Relaxed surfaces of NTi2 (P42/mnm)

Miller indices refer to the conventional cell with roughly a = 4.9 Å, c = 3.0 Å. A slab's termination, or an adsorbate's site, needn't be the most stable one. Unless it was free, the lattice is the bulk crystal's, which may come from another functional.

A (110) slab (20 N and 40 Ti atoms), relaxed in r2SCAN with the first 32 atoms held:
60
Lattice="3.0218 0 0 0 13.9599 0 0 0 32.1499" pbc="T T F"
N 1.511 0 12.912
Ti 1.511 2.072 12.912
N 0 3.49 12.912
Ti 1.511 4.908 12.912
N 1.511 6.98 12.912
Ti 1.511 9.052 12.912
N 0 10.47 12.912
Ti 1.511 11.888 12.912
Ti 0 0 14.33
Ti 0 6.98 14.33
Ti 0 3.49 14.984
Ti 0 10.47 14.984
N 0 0 16.402
Ti 1.511 1.418 16.402
N 1.511 3.49 16.402
Ti 1.511 5.562 16.402
N 0 6.98 16.402
Ti 1.511 8.398 16.402
N 1.511 10.47 16.402
Ti 1.511 12.542 16.402
Ti 0 3.49 17.82
Ti 0 10.47 17.82
Ti 0 0 18.474
Ti 0 6.98 18.474
N 1.511 0 19.892
Ti 1.511 2.072 19.892
N 0 3.49 19.892
Ti 1.511 4.908 19.892
N 1.511 6.98 19.892
Ti 1.511 9.052 19.892
N 0 10.47 19.892
Ti 1.511 11.888 19.892
Ti 0 13.952 7.591
Ti 0 3.284 8.083
Ti 0 10.675 8.082
N 0 6.979 9.279
N 1.511 3.487 9.375
Ti 1.511 5.594 9.36
Ti 1.511 8.363 9.36
N 1.511 10.471 9.376
N 0 -0.001 9.536
Ti 1.511 1.415 9.527
Ti 1.511 12.543 9.529
Ti 0 3.526 10.826
Ti 0 10.431 10.825
Ti 0 0.001 11.541
Ti 0 6.98 11.464
Ti 0 0.024 21.316
Ti 0 6.955 21.316
Ti 0 3.491 21.966
Ti 0 10.471 21.981
Ti 1.511 1.486 23.263
N 1.511 3.491 23.28
Ti 1.511 5.495 23.265
Ti 1.511 8.291 23.414
N 1.511 10.471 23.388
Ti 1.511 12.65 23.414
N 0 0.14 23.49
N 0 6.841 23.49
Ti 0 10.47 24.663

A (110) slab (10 N and 20 Ti atoms), relaxed in r2SCAN:
30
Lattice="3.0218 0 0 0 6.9799 0 0 0 31.4959" pbc="T T F"
Ti 0 0 7.487
N 0 3.49 8.706
N 1.511 0 8.778
Ti 1.511 2.11 8.764
Ti 1.511 4.87 8.764
Ti 0 0 10.19
Ti 0 3.49 10.849
N 0 0 12.26
Ti 1.511 1.417 12.259
N 1.511 3.49 12.256
Ti 1.511 5.563 12.259
Ti 0 3.49 13.671
Ti 0 0 14.336
N 1.511 0 15.748
Ti 1.511 2.075 15.748
N 0 3.49 15.748
Ti 1.511 4.905 15.748
Ti 0 0 17.16
Ti 0 3.49 17.825
N 0 0 19.236
Ti 1.511 1.417 19.237
N 1.511 3.49 19.24
Ti 1.511 5.563 19.237
Ti 0 3.49 20.647
Ti 0 0 21.306
N 1.511 0 22.718
Ti 1.511 2.11 22.732
Ti 1.511 4.87 22.732
N 0 3.49 22.789
Ti 0 0 24.009

A (210) slab (20 N and 40 Ti atoms), relaxed in r2SCAN:
60
Lattice="3.0218 0 0 0 22.0725 0 0 0 25.7363" pbc="T T F"
N 1.511 20.933 8.003
Ti 1.511 0.761 8.202
N 0 2.076 8.275
Ti 1.511 11.604 8.337
Ti 0 16.923 8.307
Ti 0 6.04 8.354
N 0 12.945 8.399
Ti 0 19.894 8.468
Ti 1.511 3.484 8.726
Ti 0 9.093 8.735
Ti 1.511 14.344 8.787
N 1.511 5.449 9.518
N 1.511 16.35 9.481
Ti 1.511 18.303 10.333
Ti 0 1.698 10.44
Ti 1.511 7.377 10.413
Ti 0 12.633 10.546
N 0 19.767 10.498
N 0 8.779 10.743
Ti 1.511 21.215 10.749
Ti 0 4.883 10.836
Ti 0 15.848 10.827
Ti 1.511 10.169 10.995
N 1.511 1.075 11.701
N 1.511 12.082 11.862
Ti 1.511 3.021 12.539
Ti 1.511 14.043 12.595
Ti 0 19.386 12.569
Ti 0 8.345 12.772
N 0 4.415 12.868
N 0 15.451 12.868
Ti 0 0.484 12.964
Ti 1.511 16.858 13.141
Ti 1.511 5.808 13.197
Ti 0 11.516 13.167
N 1.511 18.82 13.875
N 1.511 7.754 14.036
Ti 1.511 20.733 14.742
Ti 0 3.946 14.901
Ti 0 15.054 14.91
N 0 0.05 14.993
Ti 1.511 9.687 14.987
N 0 11.135 15.238
Ti 0 18.268 15.191
Ti 1.511 1.452 15.324
Ti 0 7.131 15.297
Ti 1.511 12.599 15.403
N 1.511 3.38 16.218
N 1.511 14.551 16.255
Ti 1.511 16.558 16.95
Ti 1.511 5.345 17.01
Ti 0 21.808 17.001
Ti 0 11.007 17.268
N 0 17.957 17.337
Ti 0 2.789 17.382
Ti 0 13.978 17.429
Ti 1.511 19.298 17.399
N 0 6.753 17.461
Ti 1.511 8.068 17.535
N 1.511 9.969 17.733

A (111) slab (20 N and 40 Ti atoms), relaxed in r2SCAN:
60
Lattice="5.7871 0 0 2.6315 11.1358 0 0 0 26.1223" pbc="T T F"
N 5.78 0.019 7.696
N 1.303 3.346 8.34
N 5.578 8.915 8.326
Ti 2.904 2.132 8.4
Ti 7.153 7.658 8.393
Ti 5.826 1.745 8.533
Ti 2.548 4.961 8.632
Ti 4.312 7.306 8.602
Ti 6.806 10.556 8.574
Ti 5.499 4.624 8.745
Ti 3.956 10.157 8.652
N 4.215 1.172 9.641
N 2.645 6.737 9.629
Ti 5.594 8.858 10.548
Ti 1.392 3.314 10.574
Ti 2.691 8.499 10.726
N 3.938 10.151 10.731
Ti 2.563 0.643 10.768
Ti 4.271 2.921 10.762
N 5.518 4.57 10.785
Ti 6.791 6.206 10.779
Ti 5.455 0.261 11.042
Ti 3.892 5.826 10.987
N 2.634 2.385 11.936
N 6.843 7.952 11.926
Ti 4.009 10.073 12.842
Ti 5.581 4.513 12.854
Ti 6.897 9.677 13.049
N 5.525 0.198 13.061
Ti 0.997 1.855 13.073
Ti 2.687 4.122 13.056
N 3.947 5.766 13.061
Ti 5.207 7.41 13.066
Ti 3.885 1.459 13.281
Ti 2.313 7.019 13.269
N 1.052 3.58 14.197
N 5.26 9.147 14.187
Ti 5.596 0.135 15.08
Ti 4.002 5.706 15.135
Ti 6.891 5.326 15.343
N 2.377 6.962 15.338
N 3.957 1.381 15.391
Ti 5.203 3.033 15.396
Ti 3.623 8.611 15.36
Ti 5.331 10.889 15.354
Ti 6.502 8.218 15.548
Ti 2.3 2.674 15.575
N 5.25 4.795 16.493
N 3.679 10.36 16.481
Ti 2.396 6.908 17.378
Ti 1.089 0.976 17.548
Ti 3.938 1.375 17.47
Ti 3.582 4.226 17.52
Ti 5.346 6.571 17.491
Ti 7.855 9.787 17.589
Ti 6.529 3.874 17.729
Ti 4.991 9.4 17.722
N 2.317 2.617 17.797
N 6.591 8.186 17.782
N 5.27 0.377 18.426

A (101) slab (10 N and 20 Ti atoms), relaxed in r2SCAN:
30
Lattice="4.9356 0 0 0 5.7871 0 0 0 26.5385" pbc="T T F"
Ti 3.405 2.647 7.617
Ti 3.998 5.541 7.617
N 0.056 1.511 8.039
N 2.411 4.405 8.039
Ti 1.577 0.38 8.831
Ti 0.891 3.274 8.831
Ti 3.979 1.417 9.97
Ti 3.424 4.311 9.97
N 2.457 0.246 10.701
N 0.011 3.14 10.701
Ti 1.504 1.932 11.437
Ti 0.964 4.825 11.437
Ti 3.44 0.166 12.524
Ti 3.963 3.06 12.524
N 2.468 1.84 13.269
N 0 4.733 13.269
Ti 0.972 0.62 14.015
Ti 1.495 3.514 14.015
Ti 3.432 1.748 15.101
Ti 3.971 4.642 15.101
N 4.925 0.54 15.838
N 2.479 3.434 15.838
Ti 0.956 2.263 16.568
Ti 1.511 5.156 16.568
Ti 4.045 0.406 17.708
Ti 3.359 3.3 17.708
N 4.879 2.169 18.499
N 2.524 5.062 18.499
Ti 1.53 1.033 18.922
Ti 0.937 3.926 18.922

A (310) slab (28 N and 56 Ti atoms), relaxed in r2SCAN:
84
Lattice="6.0435 0 0 0 15.6076 0 0 0 25.6253" pbc="T T F"
N 6.042 0.166 7.561
Ti 1.484 1.294 7.785
Ti 4.556 1.296 7.789
Ti 3.03 3.733 7.755
Ti 6.036 3.742 7.777
N 1.508 7.691 7.81
Ti 0.003 6.723 8.446
Ti 3.021 6.725 8.445
Ti 1.512 9.469 8.493
Ti 4.531 9.454 8.532
N 3.037 10.768 8.756
N 6.028 10.763 8.763
N 1.519 3.041 8.902
N 4.523 3.04 8.917
Ti 0.001 14.765 9.23
Ti 3.021 14.824 9.317
Ti 1.513 12.076 9.425
Ti 4.53 12.079 9.424
Ti 1.512 4.837 9.965
Ti 4.532 4.843 9.971
Ti 3.018 2.283 10.128
Ti 0.002 2.326 10.163
N 0 6.207 10.434
N 3.023 6.211 10.434
N 1.518 13.994 10.356
N 4.525 13.996 10.355
Ti 0.004 10.093 10.835
Ti 3.018 10.097 10.833
Ti 4.536 7.553 10.911
Ti 1.511 7.539 10.974
Ti 1.509 0.189 11.545
Ti 4.534 0.192 11.546
Ti 3.022 13.273 11.626
Ti 6.043 13.291 11.617
N 4.532 9.343 12.043
N 0 1.531 12.066
N 3.022 1.527 12.068
N 1.512 9.338 12.06
Ti 0.012 5.438 12.38
Ti 3.011 5.448 12.382
Ti 1.515 2.858 12.586
Ti 4.528 2.861 12.59
Ti 1.506 11.186 13.035
Ti 4.537 11.189 13.039
Ti 3.034 8.609 13.246
Ti 6.033 8.598 13.244
N 1.511 4.704 13.583
N 4.533 4.709 13.565
N 0 12.52 13.558
N 3.022 12.516 13.56
Ti 0.001 0.774 13.999
Ti 3.021 0.756 14.008
Ti 1.513 13.855 14.08
Ti 4.531 13.858 14.08
Ti 1.514 6.494 14.714
Ti 4.533 6.508 14.651
Ti 3.026 3.953 14.79
Ti 6.04 3.95 14.792
N 0.002 7.836 15.191
N 3.022 7.84 15.191
N 1.503 0.051 15.271
N 4.54 0.053 15.269
Ti 3.024 11.721 15.462
Ti 6.04 11.764 15.498
Ti 1.51 9.204 15.654
Ti 4.533 9.21 15.66
Ti 1.508 1.968 16.201
Ti 4.535 1.971 16.2
Ti 6.043 14.83 16.308
Ti 3.023 14.89 16.396
N 1.501 11.007 16.708
N 4.541 11.006 16.724
N 0.015 3.279 16.869
N 3.006 3.284 16.862
Ti 1.509 4.592 17.093
Ti 4.534 4.578 17.133
Ti 0 7.322 17.18
Ti 3.025 7.324 17.179
N 4.53 6.356 17.815
Ti 3.014 10.305 17.849
Ti 1.535 12.751 17.836
Ti 4.505 12.753 17.841
Ti 0.008 10.314 17.871
N 3.02 13.881 18.064

A (211) slab (12 N and 24 Ti atoms), relaxed in r2SCAN:
36
Lattice="5.7871 0 0 2.6315 7.1363 0 0 0 24.6701" pbc="T T F"
Ti 2.457 1.937 7.399
N 1.319 0.171 7.764
Ti 5.454 1.27 7.778
N 2.578 3.762 7.952
Ti 5.673 6.315 8.138
Ti 2.805 5.705 8.469
Ti 6.779 3.611 9.151
Ti 3.865 3.234 9.476
N 5.525 2.023 9.648
N 6.887 5.606 9.627
Ti 1.456 0.822 9.848
Ti 4.344 0.436 10.263
Ti 5.168 5.478 10.811
Ti 2.258 5.09 11.288
N 3.949 3.899 11.418
N 2.637 0.317 11.457
Ti 5.623 2.685 11.62
Ti 2.726 2.311 12.01
Ti 0.959 0.169 12.661
Ti 6.48 6.931 13.05
N 1.048 2.163 13.213
N 2.368 5.717 13.252
Ti 4.058 4.526 13.382
Ti 6.935 4.138 13.859
Ti 5.128 2.044 14.407
Ti 2.229 1.657 14.822
N 3.947 0.457 15.022
N 5.217 4.01 15.043
Ti 2.451 6.382 15.195
Ti 5.325 6.005 15.519
Ti 3.511 3.911 16.201
Ti 6.431 3.301 16.532
N 3.739 5.854 16.718
Ti 4.019 1.209 16.892
N 2.367 2.308 16.906
Ti 1.228 0.542 17.271
